Relaxed point defects in BeTe (P63mc)

Each is one defect in a periodic cell, named by the atoms that it adds and removes. Nearby atoms may have rearranged, and its site needn't be the most stable one. Unless it was free, the lattice is the bulk crystal's, which may come from another functional.

One Te vacancy (Be24Te23, charge +2), relaxed in r2SCAN+rVV10:
47
Lattice="7.943 0 -6.5603 -3.9715 6.8788 -6.5603 3.9715 6.8788 6.5603" pbc="T T T"
Be 3.983 4.571 -9.801
Be 1.563 7.784 -9.683
Te 3.955 4.584 -7.379
Te 1.96 8.005 -7.376
Te 5.963 8.016 -7.381
Be 5.925 5.715 -6.56
Be 3.96 9.165 -6.611
Be 5.966 12.594 -6.56
Be 1.966 5.702 -6.541
Te 3.975 9.18 -4.157
Te 3.973 2.329 -4.13
Te -1.997 5.716 -4.127
Te 1.987 5.738 -4.101
Te 5.935 5.734 -4.124
Te 0.014 9.215 -4.123
Te 7.948 9.173 -4.104
Te 5.991 12.597 -4.126
Be 1.988 1.145 -3.282
Be 0.019 4.588 -3.283
Be 2.012 8.033 -3.281
Be 5.953 8.052 -3.281
Be 3.972 11.452 -3.278
Be 3.963 4.602 -3.242
Be 0.029 11.486 -3.24
Be 7.952 5.086 -3.122
Be -1.553 7.79 -3.125
Te 2.008 1.123 -0.812
Te -0.007 4.618 -0.811
Te 3.965 4.582 -0.821
Te 7.929 4.598 -0.819
Te 1.979 8.025 -0.835
Te 5.937 8.025 -0.834
Te 9.883 8.006 -0.815
Te 3.962 11.45 -0.832
Te -0.008 11.457 -0.819
Be -0.014 2.287 -0.566
Be 3.961 2.311 0.003
Be 1.997 5.741 -0.016
Be 5.927 5.744 0.015
Be 0.009 9.173 0.016
Be 3.957 9.164 -0.007
Be 7.905 9.177 -0.016
Be 1.979 12.58 -0.015
Te 2.026 5.729 2.428
Te 3.978 9.176 2.449
Te 5.969 5.739 2.454
Be 1.989 8.036 3.273

One interstitial Te atom (Be24Te25, charge -2), loosely relaxed in r2SCAN+rVV10:
49
Lattice="7.943 0 -6.5603 -3.9715 6.8788 -6.5603 3.9715 6.8788 6.5603" pbc="T T T"
Te 3.959 6.833 -10.589
Te 3.97 4.559 -7.446
Te 1.964 8.007 -7.447
Te 5.951 8.027 -7.445
Be 5.976 5.747 -6.657
Be 1.995 5.683 -6.636
Be 3.924 9.157 -6.643
Be 3.975 2.302 -6.533
Be 7.966 2.404 -6.457
Be 0.009 9.154 -6.536
Be 7.909 9.169 -6.544
Be -1.897 5.66 -6.442
Be 5.83 12.56 -6.442
Te 2.226 5.665 -4.166
Te 5.962 5.93 -4.181
Te 3.831 9.02 -4.175
Te 4.079 2.249 -4.089
Te 7.992 2.988 -4.133
Te -1.296 5.45 -4.147
Te -0.071 9.142 -4.092
Te 7.947 9.279 -4.097
Te 5.305 12.273 -4.118
Be 6.28 1.47 -3.307
Be 0.495 4.393 -3.254
Be 4.161 4.573 -3.309
Be 7.93 5.08 -3.261
Be -1.883 7.65 -3.314
Be 1.917 7.916 -3.306
Be 5.921 8.157 -3.299
Be 3.537 11.155 -3.255
Be 7.445 11.538 -3.289
Be 2.103 1.033 -3.202
Te 0.088 4.617 -0.87
Te 7.866 4.628 -0.874
Te 3.945 11.363 -0.867
Te 1.996 1.103 -0.751
Te 3.966 4.578 -0.842
Te 1.973 8.024 -0.832
Te 5.957 8.014 -0.825
Te 9.955 8.051 -0.741
Te -0.052 11.48 -0.739
Be 5.909 5.717 0.038
Be 2.002 5.763 0.043
Be 3.979 9.132 0.041
Te 5.764 5.657 2.487
Te 2.02 5.963 2.494
Te 4.143 9.081 2.489
Be 3.82 4.57 3.365
Be 2.056 8.203 3.366
